Relaxed structures from a DFT study of gaseous Ta(OEt)4; name: tetraethoxotantalum

They can include metastable forms and fragments. An ion may have rearranged or come apart. Learned potentials proposed many of the starting structures.

The neutral form of Ta(OEt)4 (8 C, 20 H, 4 O and 1 Ta atoms, doublet), relaxed in ωB97X-D3(BJ):
33
pbc="F F F"
Ta -0.743 -0.177 0.567
C 0.225 -0.76 4.2
C -1.151 -1.014 3.602
O -1.31 -0.352 2.372
H 0.385 0.318 4.354
H 1.017 -1.126 3.526
H 0.325 -1.272 5.171
H -1.94 -0.657 4.288
H -1.313 -2.098 3.457
C 0.862 -1.762 -3.056
C 0.629 -2.022 -1.575
O -0.287 -1.093 -1.052
H 1.275 -0.753 -3.209
H 1.569 -2.496 -3.473
H -0.086 -1.833 -3.612
H 1.585 -1.956 -1.021
H 0.236 -3.045 -1.426
C -2.031 2.188 -1.778
C -2.826 0.952 -1.386
O -2.409 0.426 -0.147
H -0.964 1.94 -1.904
H -2.397 2.602 -2.732
H -2.117 2.968 -1.005
H -2.714 0.17 -2.161
H -3.901 1.197 -1.312
C 2.46 1.228 -0.836
C 2.107 1.226 0.644
O 1.054 0.341 0.935
H 3.285 1.931 -1.037
H 1.592 1.532 -1.444
H 2.771 0.224 -1.165
H 1.825 2.245 0.969
H 2.984 0.927 1.245

The cation of Ta(OEt)4 (8 C, 20 H, 4 O and 1 Ta atoms, charge +1, singlet), relaxed in ωB97X-D3(BJ):
33
pbc="F F F"
Ta -0.008 0.003 0
C -1.562 -2.401 2.755
C -1.379 -0.899 2.815
O -0.767 -0.419 1.612
H -0.595 -2.913 2.64
H -2.22 -2.685 1.919
H -2.027 -2.753 3.689
H -0.726 -0.6 3.65
H -2.34 -0.373 2.921
C 0.613 -3.905 -0.405
C 0.857 -2.802 -1.415
O 0.501 -1.529 -0.865
H -0.45 -3.952 -0.121
H 0.892 -4.874 -0.845
H 1.22 -3.752 0.5
H 0.253 -2.94 -2.325
H 1.917 -2.742 -1.706
C -1.452 3.139 -1.931
C -2.06 1.756 -1.821
O -1.227 0.903 -1.028
H -0.461 3.098 -2.41
H -2.102 3.78 -2.546
H -1.351 3.606 -0.939
H -2.168 1.277 -2.806
H -3.049 1.782 -1.337
C 2.41 3.167 -0.437
C 2.576 1.943 0.44
O 1.462 1.057 0.283
H 3.272 3.837 -0.301
H 1.499 3.723 -0.17
H 2.36 2.886 -1.501
H 2.628 2.21 1.507
H 3.481 1.374 0.179

The anion of Ta(OEt)4 (8 C, 20 H, 4 O and 1 Ta atoms, charge -1, singlet), relaxed in ωB97X-D3(BJ):
33
pbc="F F F"
Ta -0.314 0.487 -0.133
C 0.763 -1.005 3.543
C 1.208 -1.182 2.092
O 0.881 -0.075 1.326
H 1.239 -0.113 3.984
H -0.328 -0.86 3.582
H 1.03 -1.885 4.155
H 0.741 -2.101 1.683
H 2.308 -1.349 2.067
C 1.49 3.784 1.027
C 0.334 2.983 1.623
O -0.351 2.268 0.648
H 1.119 4.48 0.257
H 2.014 4.365 1.808
H 2.208 3.1 0.549
H 0.731 2.289 2.392
H -0.368 3.674 2.136
C -3.672 -0.376 -1.979
C -2.333 0.151 -2.487
O -1.648 0.851 -1.501
H -4.301 0.454 -1.617
H -3.504 -1.066 -1.137
H -4.217 -0.911 -2.778
H -1.718 -0.7 -2.842
H -2.506 0.817 -3.359
C 1.37 -2.328 -2.618
C 0.968 -2.226 -1.147
O -0.025 -1.276 -0.961
H 1.745 -1.354 -2.97
H 2.158 -3.089 -2.765
H 0.498 -2.6 -3.236
H 0.613 -3.219 -0.797
H 1.868 -1.982 -0.545
